Relaxed point defects in Cu3MnTa2Rb6Se4S8 (Fddd)

Each is one defect in a periodic cell, named by the atoms that it adds and removes. Nearby atoms may have rearranged, and its site needn't be the most stable one. Unless it was free, the lattice is the bulk crystal's, which may come from another functional.

One Cu vacancy (Cu5Mn2Rb12S16Se8Ta4, net moment 0.7 μB), relaxed in r2SCAN:
47
Lattice="-9.1852 6.5181 0 0 -6.5181 -11.5877 -18.3703 -13.0362 -23.1753" pbc="T T T"
Se -27.168 -12.41 -33.342
S -21.012 -16.645 -33.186
Cu -16.465 -17.925 -31.866
Se -23.561 -12.019 -30.831
Se -17.983 -16.921 -30.39
Rb -20.727 -14.549 -30.293
Rb -18.998 -11.825 -27.684
S -15.727 -13.386 -27.386
S -22.183 -9.492 -27.305
Cu -17.169 -14.666 -26.072
Ta -14.397 -14.666 -26.072
S -19.053 -9.534 -24.884
S -12.998 -13.322 -24.839
Rb -16.033 -11.409 -24.438
Rb -23.677 -7.758 -21.861
Rb -17.817 -8.517 -21.832
S -20.285 -6.123 -21.681
Se -14.375 -10.795 -21.313
Ta -9.869 -11.407 -20.278
Mn -6.917 -11.407 -20.278
S -17.631 -6.285 -19.094
S -11.1 -10.172 -18.875
Rb -14.492 -8.537 -18.695
Rb -12.987 -4.486 -16.089
S -16.316 -2.858 -15.837
S -9.868 -6.761 -15.673
Mn -11.431 -8.148 -14.485
Ta -8.464 -8.148 -14.485
Cu -5.662 -8.148 -14.485
Se -13.146 -2.656 -13.178
S -7.131 -6.92 -13.132
Rb -3.801 -5.291 -12.881
Rb -9.813 -4.47 -12.873
Rb -11.542 -1.746 -10.264
S -8.446 -3.493 -9.876
S -14.534 0.268 -9.92
Ta -3.963 -4.889 -8.691
Cu -1.2 -4.889 -8.691
S -5.349 -3.527 -7.462
S -11.827 0.35 -7.371
Rb -8.632 -1.26 -7.137
Rb -6.848 1.632 -4.531
Se -3.961 -0.603 -4.204
Se -9.706 3.944 -4.238
Cu -2.26 -1.63 -2.897
Se -0.521 -0.685 -1.556
S -6.542 3.609 -1.584
